Relaxed surfaces of SrBi2Ta2O9 (I4/mmm)

Miller indices refer to the conventional cell with roughly a = 3.9 Å, c = 25.2 Å. A slab's termination, or an adsorbate's site, needn't be the most stable one. Unless it was free, the lattice is the bulk crystal's, which may come from another functional.

A (105) slab (12 Bi, 54 O, 6 Sr and 12 Ta atoms), relaxed in HSE06+D4 with the first 45 atoms held:
84
Lattice="7.8095 0 0 -1.9524 15.7317 0 0 0 24.5862" pbc="T T F"
O -0.021 9.807 6.356
O -0.029 6.892 6.77
O 3.88 7.108 6.831
O 0.061 0.993 7.126
O 3.719 1.103 7.211
O 0.042 3.882 7.223
O 3.867 3.983 7.255
O 2.118 11.198 7.282
O 5.674 11.232 7.296
Ta -0.022 11.192 7.519
O 0.01 13.077 7.494
Sr 1.805 8.267 7.563
Sr 5.942 8.257 7.588
Ta 3.888 11.343 7.95
Bi 5.826 14.82 7.992
Bi 1.851 14.859 7.98
Bi 1.262 2.369 8.06
Bi 5.03 2.442 8.095
Ta -0.037 5.595 8.076
Ta 3.86 5.744 8.103
O 5.838 5.747 8.326
O 1.926 5.778 8.337
O -0.044 15.524 8.874
O 3.872 15.603 8.872
O 3.907 9.846 8.996
O 3.866 12.691 9.132
O 0 10.3 9.188
O 0 7.251 9.512
O 3.905 7.251 9.512
O 0 4.543 9.859
O 3.905 4.543 9.859
O 0 1.687 10.089
O 3.905 1.687 10.089
O 1.952 14.511 10.278
O 5.857 14.511 10.278
O 1.952 8.748 10.696
O 5.857 8.748 10.696
Ta 0 8.919 10.832
Ta 3.905 8.919 10.832
Sr 1.952 6.04 11.043
Sr 5.857 6.04 11.043
Bi 0 15.469 11.035
Bi 3.905 15.469 11.035
Bi 1.952 12.342 11.051
Bi 5.857 12.342 11.051
Ta -0.039 3.268 11.232
Ta 3.862 3.237 11.256
O 1.929 3.239 11.456
O 5.843 3.231 11.469
O 0.009 13.298 11.636
O 3.858 13.309 11.765
O 4.032 10.394 12.018
O 3.913 7.528 12.108
O 0.142 10.348 12.096
O 0.016 7.609 12.153
O -0.01 4.956 12.434
O 3.888 4.636 12.686
O 3.865 1.642 12.839
O 5.881 15.23 12.929
O -0.001 2.379 13.157
O 5.857 12.28 13.165
O 1.888 12.371 13.2
O 5.823 6.376 13.649
O 1.958 6.388 13.654
Ta -0.031 6.435 13.902
Ta 3.883 6.636 13.993
Bi 1.193 9.736 14.012
Bi 5.139 9.996 13.994
Bi -0.036 13.028 14.036
Bi 3.726 13.192 14.047
Ta -0.006 0.837 14.12
Ta 3.869 0.923 14.534
Sr 2.084 3.919 14.487
Sr 5.691 3.906 14.481
O 1.954 14.751 14.591
O 0.007 8.162 14.748
O 3.913 8.347 14.736
O 1.769 0.89 14.814
O 6.022 0.874 14.773
O -0.024 11.137 14.914
O 3.805 11.257 14.879
O -0.017 5.072 15.151
O 3.892 5.389 15.322
O 3.912 2.411 15.576

A (105) slab (16 Bi, 72 O, 8 Sr and 16 Ta atoms), relaxed in r2SCAN+rVV10 with the first 42 atoms held:
112
Lattice="7.7953 0 0 -1.9488 15.6334 0 0 0 27.5917" pbc="T T F"
O 1.949 8.617 11.932
O 5.846 8.617 11.932
Ta 0 8.788 12.069
Ta 3.898 8.788 12.069
Sr 1.949 5.916 12.272
Sr 5.846 5.916 12.272
Bi 1.949 12.174 12.276
Bi 5.846 12.174 12.276
Bi 0 15.291 12.268
Bi 3.898 15.291 12.268
Ta 0 3.043 12.475
Ta 3.898 3.043 12.475
O 1.949 3.215 12.611
O 5.846 3.215 12.611
O 0 13.125 13.034
O 3.898 13.125 13.034
O 0 10.255 13.238
O 3.898 10.255 13.238
O 0 7.402 13.456
O 3.898 7.402 13.456
O 0 4.701 13.796
O 3.898 4.701 13.796
O 0 2 14.135
O 3.898 2 14.135
O 1.949 14.781 14.353
O 5.846 14.781 14.353
O 1.949 11.91 14.558
O 5.846 11.91 14.558
O 1.949 6.187 14.98
O 5.846 6.187 14.98
Ta 0 6.359 15.117
Ta 3.898 6.359 15.117
Sr 1.949 3.486 15.32
Sr 5.846 3.486 15.32
Bi 1.949 9.745 15.324
Bi 5.846 9.745 15.324
Bi 0 12.862 15.316
Bi 3.898 12.862 15.316
Ta 0 0.614 15.522
Ta 3.898 0.614 15.522
O 1.949 0.786 15.659
O 5.846 0.786 15.659
O -0.001 9.572 7.721
O 0.01 6.602 7.971
O 3.908 6.938 8.145
O 0.059 0.778 8.342
O 3.894 0.91 8.377
O 0.018 3.636 8.544
O 3.845 3.841 8.532
O 2.13 11.074 8.53
O 5.683 11.087 8.553
O 0.008 12.932 8.599
Sr 1.808 8.052 8.821
Sr 6.011 8.055 8.813
Ta 0.023 11.052 8.774
Ta 3.904 11.153 9.205
Bi 5.97 14.503 9.211
Bi 1.955 14.625 9.217
Bi 6.504 2.029 9.278
Bi 2.644 2.284 9.306
Ta 0.022 5.341 9.308
Ta 3.921 5.564 9.405
O 5.877 5.598 9.638
O 1.934 5.616 9.652
O 0.02 15.29 10.07
O 3.916 15.366 10.098
O 3.899 9.617 10.198
O 3.888 12.449 10.45
O 0.016 10.368 10.517
O -0.001 7.403 10.592
O 3.902 7.046 10.862
O 3.875 4.394 11.143
O -0.135 1.629 11.189
O 3.752 1.577 11.241
O -0.009 4.51 11.203
O 1.92 14.282 11.55
O 5.878 14.283 11.558
O 0.029 10.754 16.041
O 3.866 10.753 16.034
O 3.906 4.892 16.389
O 0.023 5.008 16.449
O 0.146 7.825 16.351
O 4.032 7.773 16.403
O -0.005 2.356 16.73
O 3.899 1.999 16.999
O 5.856 12.587 17.142
O 1.933 14.667 17.075
O 5.845 15.418 17.394
O 1.929 9.745 17.522
O 5.828 9.67 17.494
O 1.963 3.787 17.94
O 5.816 3.804 17.954
Ta -0.023 3.839 18.187
Ta 3.876 4.061 18.283
Bi 1.254 7.119 18.286
Bi 5.189 7.373 18.314
Bi -0.007 10.411 18.375
Bi 3.774 10.533 18.381
Ta 5.84 13.883 18.387
Sr 5.682 1.347 18.779
Sr 2.09 1.351 18.771
Ta 1.926 13.984 18.818
O 3.88 5.766 19.048
O 1.94 12.103 18.992
O 4.061 13.949 19.039
O 0.053 5.561 19.06
O -0.181 13.962 19.062
O 0.004 8.492 19.215
O 3.839 8.625 19.25
O -0.01 2.464 19.447
O 3.887 2.801 19.62
O 1.95 15.464 19.871

A (100) slab (12 Bi, 54 O, 6 Sr and 12 Ta atoms), relaxed in r2SCAN+rVV10 with the first 28 atoms held:
84
Lattice="3.8977 0 0 0 24.4502 0 0 0 25.1442" pbc="T T F"
Sr 0 0 11.598
O 1.949 1.9 11.598
Bi 0 4.896 11.598
O 1.949 6.113 11.598
O 0 8.23 11.598
Ta 0 10.105 11.598
O 1.949 10.325 11.598
O 0 12.225 11.598
O 1.949 14.126 11.598
Ta 0 14.345 11.598
O 0 16.221 11.598
O 1.949 18.338 11.598
Bi 0 19.554 11.598
O 1.949 22.55 11.598
O 1.949 0 13.546
O 0 1.9 13.546
Ta 1.949 2.12 13.546
O 1.949 3.996 13.546
O 0 6.113 13.546
Bi 1.949 7.329 13.546
O 0 10.325 13.546
Sr 1.949 12.225 13.546
O 0 14.126 13.546
Bi 1.949 17.121 13.546
O 0 18.338 13.546
O 1.949 20.455 13.546
Ta 1.949 22.33 13.546
O 0 22.55 13.546
O 1.949 10.236 7.354
O 1.949 14.214 7.354
O 1.949 1.654 7.65
O 0 12.225 7.573
O 1.949 22.797 7.65
Sr 0 0 7.686
O 1.949 6.027 7.733
Ta 0 10.189 7.744
Ta 0 14.261 7.744
O 1.949 18.424 7.733
Bi 0 4.825 8.012
O 0 8.346 8.036
O 0 16.105 8.036
Bi 0 19.625 8.012
O 1.949 3.957 9.435
Bi 1.949 7.386 9.426
Bi 1.949 17.064 9.426
O 1.949 20.493 9.435
Ta 1.949 2.024 9.488
Ta 1.949 22.426 9.488
O 0 1.894 9.629
O 0 10.499 9.578
O 0 13.952 9.578
O 0 22.556 9.629
O 0 6.087 9.675
Sr 1.949 12.225 9.735
O 0 18.364 9.675
O 1.949 0 9.758
Sr 0 0 15.409
O 0 12.225 15.386
O 1.949 6.139 15.469
O 1.949 10.331 15.515
O 1.949 14.119 15.515
O 1.949 18.312 15.469
O 1.949 1.726 15.566
O 1.949 22.724 15.566
Bi 0 4.839 15.718
O 0 8.268 15.709
Ta 0 10.201 15.656
Ta 0 14.25 15.656
O 0 16.182 15.709
Bi 0 19.611 15.718
O 1.949 3.879 17.108
Bi 1.949 7.4 17.132
Bi 1.949 17.05 17.132
O 1.949 20.571 17.108
Ta 1.949 2.036 17.4
O 0 6.199 17.412
O 0 18.252 17.412
Ta 1.949 22.415 17.4
O 0 10.571 17.494
Sr 1.949 12.225 17.458
O 0 13.879 17.494
O 1.949 0 17.571
O 0 1.989 17.79
O 0 22.461 17.79

A (310) slab (18 Bi, 81 O, 9 Sr and 18 Ta atoms), relaxed in r2SCAN+rVV10 with the first 48 atoms held:
126
Lattice="12.3255 0 0 6.1627 12.2251 0 0 0 26.4929" pbc="T T F"
O 5.546 1.9 11.398
O 11.709 1.9 11.398
O 5.546 6.113 11.398
O 11.709 6.113 11.398
O 5.546 10.325 11.398
O 11.709 10.325 11.398
O 3.698 0 12.014
Sr 9.86 0 12.014
Ta 3.698 2.12 12.014
O 3.698 3.996 12.014
Bi 9.86 4.896 12.014
Bi 3.698 7.329 12.014
O 9.86 8.23 12.014
Ta 9.86 10.105 12.014
O 1.849 1.9 12.63
O 8.012 1.9 12.63
O 8.012 6.113 12.63
O 14.174 6.113 12.63
O 8.012 10.325 12.63
O 14.174 10.325 12.63
O 0 0 13.246
Sr 6.163 0 13.246
Ta 12.325 2.12 13.246
O 12.325 3.996 13.246
Bi 6.163 4.896 13.246
Bi 12.325 7.329 13.246
O 6.163 8.23 13.246
Ta 6.163 10.105 13.246
O 4.314 1.9 13.863
O 10.477 1.9 13.863
O 4.314 6.113 13.863
O 10.477 6.113 13.863
O 10.477 10.325 13.863
O 16.639 10.325 13.863
Sr 2.465 0 14.479
O 8.628 0 14.479
Ta 8.628 2.12 14.479
O 8.628 3.996 14.479
Bi 14.791 4.896 14.479
Bi 8.628 7.329 14.479
O 14.791 8.23 14.479
Ta 14.791 10.105 14.479
O 6.779 1.9 15.095
O 12.942 1.9 15.095
O 6.779 6.113 15.095
O 12.942 6.113 15.095
O 6.779 10.325 15.095
O 12.942 10.325 15.095
O 3.477 1.573 7.362
O 9.542 10.738 7.376
O 10.094 1.96 7.726
O 4.397 6.048 7.824
Sr 8.555 0.113 8.236
Bi 15.187 7.243 8.407
O 8.994 7.997 8.396
Ta 8.521 9.734 8.443
Ta 2.336 2.371 8.482
O 6.598 10.019 8.569
O 12.854 1.837 8.722
O 2.525 4.173 8.655
Bi 8.72 4.713 8.789
O 6.78 1.623 8.895
O 12.884 10.587 8.877
Sr 10.944 12.216 8.911
O 12.974 6.163 9.016
O 6.917 5.958 9.118
Ta 10.95 2.05 9.319
O 4.458 8.372 9.424
O 17.305 12.088 9.355
Bi 5.015 4.926 9.471
Ta 17.3 10.196 9.633
O 10.696 3.901 9.677
Bi 11.536 7.502 9.775
O 15.377 10.474 9.933
O 3.029 1.707 10.101
O 9.116 10.424 10.104
O 9.26 1.522 10.182
O 3.105 6.146 10.253
O 9.331 6.133 10.256
O 7.82 3.821 10.509
Ta 13.485 10.256 10.612
Ta 7.346 1.923 10.659
Bi 13.604 4.898 10.673
O 13.386 8.303 10.737
Bi 7.477 7.261 10.761
Sr 1.213 0.092 10.925
O 13.557 12.198 10.965
O 4.931 0.028 15.528
Sr 17.275 12.133 15.568
Bi 11.011 4.964 15.732
O 5.102 3.922 15.756
Bi 4.884 7.328 15.82
Ta 11.142 10.302 15.834
Ta 5.004 1.969 15.881
O 10.668 8.404 15.984
O 9.157 6.092 16.237
O 15.383 6.079 16.24
O 9.228 10.703 16.311
O 9.372 1.801 16.389
O 15.459 10.518 16.392
O 3.112 1.751 16.56
Bi 6.953 4.724 16.718
O 7.792 8.325 16.816
Ta 1.188 2.029 16.86
Bi 13.473 7.299 17.022
O 1.183 0.137 17.138
O 14.03 3.854 17.069
Ta 7.539 10.175 17.174
O 11.571 6.268 17.375
O 5.514 6.062 17.477
Sr 7.544 0.009 17.582
O 5.605 1.639 17.616
O 11.708 10.602 17.598
Bi 9.768 7.512 17.704
O 15.963 8.052 17.838
O 5.634 10.388 17.771
O 11.89 2.206 17.924
Ta 16.153 9.854 18.011
Ta 9.968 2.491 18.05
O 9.495 4.228 18.097
Bi 3.301 4.983 18.086
Sr 9.933 12.112 18.257
O 14.091 6.177 18.669
O 8.394 10.265 18.767
O 8.946 1.487 19.117
O 15.011 10.652 19.131

A (101) slab (12 Bi, 54 O, 6 Sr and 12 Ta atoms), relaxed in r2SCAN+rVV10 with the first 30 atoms held:
84
Lattice="7.7953 0 0 -1.9488 12.3795 0 0 0 26.9472" pbc="T T F"
O 0 9.276 11.549
O 3.898 9.276 11.549
Sr 1.949 11.152 11.848
Sr 5.846 11.152 11.848
O 1.949 0.65 12.147
O 5.846 0.65 12.147
Bi 0 3.608 12.619
Bi 3.898 3.608 12.619
O 1.949 4.809 12.811
O 5.846 4.809 12.811
O 0 6.9 13.144
O 3.898 6.9 13.144
Ta 0 8.752 13.439
Ta 3.898 8.752 13.439
O 1.949 8.969 13.474
O 5.846 8.969 13.474
O 0 10.846 13.773
O 3.898 10.846 13.773
O 0 0.343 14.072
O 3.898 0.343 14.072
Ta 1.949 0.56 14.107
Ta 5.846 0.56 14.107
O 1.949 2.412 14.402
O 5.846 2.412 14.402
O 0 4.502 14.735
O 3.898 4.502 14.735
Bi 1.949 5.704 14.927
Bi 5.846 5.704 14.927
O 0 8.662 15.398
O 3.898 8.662 15.398
O 0.046 10.137 7.676
Sr 1.853 11.846 7.984
Sr -1.8 11.812 8.095
O 5.87 0.935 8.18
O 2.002 1.049 8.261
Bi -0.457 4.185 9.002
O 1.797 5.239 9.04
O 5.748 5.495 9.012
Bi 3.611 4.167 9.058
O 5.792 9.344 9.26
O 0.303 7.565 9.45
Ta 0.008 9.403 9.404
O 2.067 9.802 9.406
O 3.62 7.463 9.539
Ta 3.904 9.262 9.717
O 4.195 11.341 9.84
O -0.149 11.389 10.019
Ta 5.861 1.048 10.063
O 3.954 0.642 10.165
O 0.046 1.094 10.211
Ta 1.988 1.089 10.164
O 5.828 2.956 10.215
O 2.423 2.915 10.447
Bi 1.739 6.495 10.799
O -0.127 5.057 10.892
O 3.919 5.094 10.926
Bi 5.706 6.348 11.124
Sr 2.038 10.445 15.623
Sr 5.772 10.474 15.602
O 0.025 12.201 16.043
O 3.89 12.271 16.027
Bi 3.722 3.075 16.746
O 5.859 4.305 16.71
O 1.883 4.452 16.741
Bi -0.244 2.934 16.818
O 4.397 6.439 16.84
O 1.995 8.213 17.23
Ta 0.028 8.436 17.302
O 5.931 8.602 17.332
Ta 3.931 8.265 17.522
O 3.869 10.26 17.706
O 2.04 1.762 17.946
O 5.948 1.753 17.942
O 0.245 10.218 17.919
Ta 0.025 12.313 17.89
Ta 3.895 12.265 17.891
O -0.048 6.654 17.972
O -1.892 12.106 18.223
O 2.004 12.218 18.293
O 3.745 4.154 18.589
Bi 5.369 5.546 18.552
O -0.004 3.906 18.692
Bi 1.56 5.238 18.719
O 4.02 7.491 19.174

A (001) slab (2 Bi, 9 O, 1 Sr and 2 Ta atoms), relaxed in r2SCAN+rVV10 with the first 4 atoms held:
14
Lattice="3.8977 0 0 0 3.8977 0 0 0 25.7247" pbc="T T F"
O 1.949 0 11.912
O 0 1.949 11.912
Bi 1.949 1.949 13.128
O 0 0 14.029
O 1.949 0 7.723
O 0 1.949 7.723
Ta 1.949 1.949 8.022
O 1.949 1.949 9.854
Bi 0 0 10.692
Ta 0 0 15.917
O 1.949 0 16.109
O 0 1.949 16.109
Sr 1.949 1.949 17.888
O 0 0 18.019

A (105) slab (24 Bi, 108 O, 12 Sr and 24 Ta atoms), relaxed in r2SCAN+rVV10 with the first 58 atoms held:
168
Lattice="7.7953 0 0 -1.9488 15.6334 0 0 0 33.6876" pbc="T T F"
O 0 4.701 13.796
O 3.898 4.701 13.796
O 0 2 14.135
O 3.898 2 14.135
O 1.949 14.781 14.353
O 5.846 14.781 14.353
O 1.949 11.91 14.558
O 5.846 11.91 14.558
O 1.949 6.187 14.98
O 5.846 6.187 14.98
Ta 0 6.359 15.117
Ta 3.898 6.359 15.117
Sr 1.949 3.486 15.32
Sr 5.846 3.486 15.32
Bi 1.949 9.745 15.324
Bi 5.846 9.745 15.324
Bi 0 12.862 15.316
Bi 3.898 12.862 15.316
Ta 0 0.614 15.522
Ta 3.898 0.614 15.522
O 1.949 0.786 15.659
O 5.846 0.786 15.659
O 0 10.696 16.082
O 3.898 10.696 16.082
O 0 7.826 16.286
O 3.898 7.826 16.286
O 0 4.973 16.504
O 3.898 4.973 16.504
O 0 2.272 16.844
O 3.898 2.272 16.844
O 1.949 15.204 17.183
O 5.846 15.204 17.183
O 1.949 12.351 17.401
O 5.846 12.351 17.401
O 1.949 9.481 17.606
O 5.846 9.481 17.606
O 1.949 3.758 18.028
O 5.846 3.758 18.028
Ta 0 3.93 18.165
Ta 3.898 3.93 18.165
Sr 1.949 1.057 18.368
Sr 5.846 1.057 18.368
Bi 1.949 7.315 18.372
Bi 5.846 7.315 18.372
Bi 0 10.432 18.364
Bi 3.898 10.432 18.364
Ta 1.949 13.818 18.57
Ta 5.846 13.818 18.57
O 0 13.99 18.707
O 3.898 13.99 18.707
O 0 8.266 19.13
O 3.898 8.266 19.13
O 0 5.396 19.334
O 3.898 5.396 19.334
O 0 2.543 19.552
O 3.898 2.543 19.552
O 1.949 15.476 19.892
O 5.846 15.476 19.892
O 0.009 9.502 7.703
O -0.046 6.533 7.933
O 3.94 6.792 8.088
O 3.938 0.763 8.342
O 0.149 0.722 8.421
O 2.13 11.057 8.424
O -0.112 3.592 8.499
O 3.908 3.703 8.533
O 5.708 11.02 8.548
Sr 1.837 7.94 8.591
O 0.042 12.874 8.559
Ta 0.047 11.002 8.743
Sr 5.986 8.026 8.776
Ta 3.894 11.085 9.142
Bi 2.015 14.474 9.224
Bi 6.449 1.879 9.268
Bi 2.62 2.058 9.264
Ta -0.01 5.257 9.257
Ta 3.91 5.397 9.329
Bi -1.744 14.415 9.267
O 1.93 5.46 9.53
O 5.858 5.648 9.699
O 3.801 9.476 9.997
O 0.136 15.243 10.068
O 3.948 15.293 10.07
O 0.059 10.349 10.505
O 3.856 12.306 10.455
O 0.236 7.406 10.55
O 3.683 7.031 10.826
O -0.185 1.72 11.17
O 3.774 1.692 11.151
O 3.887 4.478 11.175
O -0.018 4.574 11.205
O 1.994 14.159 11.536
O 5.959 14.291 11.52
O 5.851 8.522 11.552
Ta 3.913 8.614 11.908
Ta 0.024 8.736 11.929
O 1.962 8.949 12.105
Sr 1.921 5.843 12.19
Sr 5.829 5.854 12.236
Bi 4.077 15.154 12.248
Bi 2.111 12.079 12.315
Bi 0.101 15.108 12.336
Bi 5.909 11.744 12.384
Ta -0.001 3.101 12.476
Ta 3.904 3.074 12.466
O 1.93 3.187 12.634
O 5.83 3.204 12.664
O 4.208 10.313 12.865
O 0.07 13.008 13.062
O 3.928 13.042 13.092
O -0.465 10.151 13.22
O -0.009 7.407 13.36
O 3.96 7.501 13.472
O 5.784 12.676 20.215
O 1.957 12.769 20.328
O 2.414 10.026 20.467
O 5.816 7.134 20.596
O 1.878 7.169 20.625
O 5.536 9.864 20.822
O 5.863 1.34 21.023
O 1.968 1.356 21.054
Ta 3.899 1.442 21.211
Ta -0.006 1.47 21.222
Bi 3.836 8.433 21.304
Bi 5.667 5.023 21.439
Bi 1.848 5.069 21.352
Bi -0.162 8.098 21.373
Sr 0.028 14.334 21.497
Sr 3.915 14.323 21.452
O -0.014 11.228 21.583
Ta 1.925 11.441 21.759
Ta 5.831 11.563 21.78
O 3.893 11.655 22.135
O 3.785 5.885 22.168
O -0.046 6.018 22.152
O 0.011 0.066 22.513
O 4.083 2.823 22.517
O 0.124 2.851 22.537
O 1.967 15.603 22.483
O 6.061 13.146 22.862
O 1.713 12.771 23.137
O 5.888 7.871 23.232
O 1.889 9.828 23.183
O 1.813 4.934 23.619
O 5.796 4.884 23.618
O 5.943 10.701 23.691
O 3.886 14.529 23.989
O 0.019 14.717 24.158
Bi 1.277 2.485 24.424
Bi 5.244 2.664 24.42
Bi 3.692 5.762 24.421
Ta 5.834 14.78 24.358
Ta 1.958 14.92 24.431
Bi -0.066 5.703 24.463
Ta 5.85 9.092 24.545
Ta 1.901 9.175 24.944
Sr 3.758 12.151 24.912
O 1.907 7.302 25.129
O 4.037 9.157 25.139
Sr 0.112 12.237 25.096
O -0.01 0.841 25.155
O 4.009 0.952 25.188
O -0.04 3.78 25.345
O 3.748 3.822 25.266
O -0.181 9.119 25.264
O 5.804 13.385 25.599
O 1.994 13.644 25.755
O 1.94 10.675 25.984

A (101) slab (20 Bi, 90 O, 10 Sr and 20 Ta atoms), relaxed in r2SCAN+rVV10 with the first 54 atoms held:
140
Lattice="7.7953 0 0 -1.9488 12.3795 0 0 0 34.6453" pbc="T T F"
O 0 10.846 13.773
O 3.898 10.846 13.773
O 0 0.343 14.072
O 3.898 0.343 14.072
Ta 1.949 0.56 14.107
Ta 5.846 0.56 14.107
O 1.949 2.412 14.402
O 5.846 2.412 14.402
O 0 4.502 14.735
O 3.898 4.502 14.735
Bi 1.949 5.704 14.927
Bi 5.846 5.704 14.927
O 0 8.662 15.398
O 3.898 8.662 15.398
Sr 1.949 10.539 15.697
Sr 5.846 10.539 15.697
O 1.949 0.036 15.996
O 5.846 0.036 15.996
Bi 0 2.994 16.468
Bi 3.898 2.994 16.468
O 1.949 4.196 16.66
O 5.846 4.196 16.66
O 0 6.286 16.993
O 3.898 6.286 16.993
Ta 0 8.138 17.288
Ta 3.898 8.138 17.288
O 1.949 8.355 17.323
O 5.846 8.355 17.323
O 0 10.232 17.622
O 3.898 10.232 17.622
O 1.949 12.109 17.921
O 5.846 12.109 17.921
Ta 0 12.325 17.956
Ta 3.898 12.325 17.956
O 1.949 1.798 18.251
O 5.846 1.798 18.251
O 0 3.889 18.584
O 3.898 3.889 18.584
Bi 1.949 5.09 18.776
Bi 5.846 5.09 18.776
O 0 8.048 19.247
O 3.898 8.048 19.247
Sr 1.949 9.925 19.546
Sr 5.846 9.925 19.546
O 0 11.802 19.846
O 3.898 11.802 19.846
Bi 0 2.381 20.317
Bi 3.898 2.381 20.317
O 1.949 3.582 20.509
O 5.846 3.582 20.509
O 0 5.673 20.842
O 3.898 5.673 20.842
Ta 0 7.525 21.137
Ta 3.898 7.525 21.137
O 0.068 10.195 7.633
Sr 1.891 11.867 7.945
Sr -1.79 11.858 8.052
O 5.875 0.944 8.165
O 2.038 1.067 8.251
O 1.839 5.205 9.003
O 5.715 5.436 9.049
Bi -0.487 4.114 9.065
Bi 3.662 4.11 9.102
O 5.804 9.298 9.199
O 0.38 7.597 9.302
Ta 0.006 9.433 9.339
O 2.089 9.842 9.411
O 3.588 7.496 9.608
Ta 3.932 9.318 9.753
O 4.272 11.344 9.784
O -0.194 11.385 10.013
O 3.96 0.586 10.149
Ta 5.863 1.019 10.066
Ta 1.998 1.08 10.151
O 0.061 1.156 10.179
O 5.767 2.928 10.227
O 2.449 2.892 10.51
Bi 1.752 6.55 10.624
O -0.131 5.003 10.931
O 3.892 5.059 10.994
Bi 5.682 6.291 11.184
O 0.022 9.228 11.472
O 3.962 9.377 11.578
Sr 1.895 11.141 11.926
Sr 5.895 11.198 11.936
O 5.874 0.595 12.084
O 1.978 0.657 12.139
Bi -0.016 3.601 12.742
Bi 3.745 3.565 12.7
O 1.903 4.748 12.917
O 5.832 4.75 12.852
O 4.092 6.934 13.147
O -0.171 6.891 13.244
Ta -0.02 8.733 13.37
O 1.963 8.911 13.428
Ta 3.91 8.749 13.502
O 5.847 9.066 13.462
O 5.863 7.703 21.173
O 1.943 7.794 21.172
O 3.973 9.641 21.432
O -0.072 9.6 21.458
O 1.956 11.356 21.804
Ta 0.012 11.699 21.783
Ta 3.883 11.756 21.766
O 5.848 11.569 21.883
O 5.714 1.187 21.98
O 2.115 1.093 22.204
O 0.033 3.293 22.339
O 3.817 3.336 22.405
Bi 1.838 4.521 22.494
Bi 5.7 4.469 22.641
O 3.914 7.524 23.093
O 0.06 7.464 23.172
Sr 2.058 9.235 23.326
Sr 5.768 9.29 23.274
O 0.051 10.922 23.726
O 3.869 11.127 23.729
Bi 3.585 1.889 24.433
O 5.838 3.08 24.401
O 1.843 3.314 24.401
O 4.445 5.266 24.536
Bi -0.245 1.718 24.618
O 2.009 6.945 25.004
O 5.936 7.496 25.044
Ta 0.029 7.263 25.06
Ta 3.949 7.082 25.236
O 3.81 9.071 25.427
O 1.957 0.56 25.568
Ta 0.019 11.082 25.563
Ta 3.885 11.071 25.58
O -0.138 5.495 25.736
O 0.311 9.027 25.71
O 6.058 0.539 25.776
O 5.914 10.839 25.861
O 1.996 11.095 25.973
O 3.672 2.982 26.274
Bi 5.371 4.322 26.255
O 0.027 2.759 26.422
Bi 1.574 4.129 26.382
O 4.096 6.295 26.877

A (100) slab (18 Bi, 81 O, 9 Sr and 18 Ta atoms), relaxed in r2SCAN+rVV10 with the first 42 atoms held:
126
Lattice="3.8977 0 0 0 24.4502 0 0 0 30.9907" pbc="T T F"
O 1.949 0 13.546
O 0 1.9 13.546
Ta 1.949 2.12 13.546
O 1.949 3.996 13.546
O 0 6.113 13.546
Bi 1.949 7.329 13.546
O 0 10.325 13.546
Sr 1.949 12.225 13.546
O 0 14.126 13.546
Bi 1.949 17.121 13.546
O 0 18.338 13.546
O 1.949 20.455 13.546
Ta 1.949 22.33 13.546
O 0 22.55 13.546
Sr 0 0 15.495
O 1.949 1.9 15.495
Bi 0 4.896 15.495
O 1.949 6.113 15.495
O 0 8.23 15.495
Ta 0 10.105 15.495
O 1.949 10.325 15.495
O 0 12.225 15.495
O 1.949 14.126 15.495
Ta 0 14.345 15.495
O 0 16.221 15.495
O 1.949 18.338 15.495
Bi 0 19.554 15.495
O 1.949 22.55 15.495
O 1.949 0 17.444
O 0 1.9 17.444
Ta 1.949 2.12 17.444
O 1.949 3.996 17.444
O 0 6.113 17.444
Bi 1.949 7.329 17.444
O 0 10.325 17.444
Sr 1.949 12.225 17.444
O 0 14.126 17.444
Bi 1.949 17.121 17.444
O 0 18.338 17.444
O 1.949 20.455 17.444
Ta 1.949 22.33 17.444
O 0 22.55 17.444
O 1.949 10.239 7.396
O 1.949 14.211 7.396
O 0 12.225 7.622
Sr 0 0 7.685
O 1.949 1.632 7.671
O 1.949 5.995 7.739
O 1.949 18.456 7.739
O 1.949 22.818 7.671
Ta 0 10.183 7.781
Ta 0 14.268 7.781
Bi 0 4.746 8.085
O 0 8.338 8.052
O 0 16.112 8.052
Bi 0 19.704 8.085
O 1.949 3.957 9.432
Bi 1.949 7.331 9.387
Bi 1.949 17.119 9.387
O 1.949 20.493 9.432
Ta 1.949 2.015 9.517
Ta 1.949 22.436 9.517
O 0 1.906 9.623
O 0 10.489 9.614
O 0 13.962 9.614
O 0 22.544 9.623
O 0 6.056 9.726
Sr 1.949 12.225 9.714
O 0 18.394 9.726
O 1.949 0 9.818
O 1.949 10.341 11.509
O 1.949 14.109 11.509
Sr 0 0 11.644
O 1.949 1.979 11.591
O 0 8.267 11.65
Ta 0 10.094 11.634
Ta 0 14.357 11.634
O 0 16.183 11.65
O 1.949 22.471 11.591
Bi 0 4.879 11.729
O 1.949 6.089 11.673
O 0 12.225 11.658
O 1.949 18.362 11.673
Bi 0 19.572 11.729
Sr 0 0 19.347
Bi 0 4.879 19.262
O 1.949 6.089 19.317
O 0 8.267 19.341
O 0 12.225 19.333
O 0 16.183 19.341
O 1.949 18.362 19.317
Bi 0 19.572 19.262
O 1.949 1.979 19.4
Ta 0 10.094 19.357
Ta 0 14.357 19.357
O 1.949 22.471 19.4
O 1.949 10.341 19.481
O 1.949 14.109 19.481
O 1.949 0 21.173
O 0 6.056 21.264
Sr 1.949 12.225 21.277
O 0 18.394 21.264
O 0 1.906 21.367
O 0 10.489 21.376
O 0 13.962 21.376
O 0 22.544 21.367
Ta 1.949 2.015 21.473
Ta 1.949 22.436 21.473
O 1.949 3.957 21.559
Bi 1.949 7.331 21.604
Bi 1.949 17.119 21.604
O 1.949 20.493 21.559
Bi 0 4.746 22.906
O 0 8.338 22.939
O 0 16.112 22.939
Bi 0 19.704 22.906
Ta 0 10.183 23.21
Ta 0 14.268 23.21
Sr 0 0 23.305
O 1.949 1.632 23.319
O 1.949 5.995 23.251
O 1.949 18.456 23.251
O 1.949 22.818 23.319
O 0 12.225 23.369
O 1.949 10.239 23.594
O 1.949 14.211 23.594
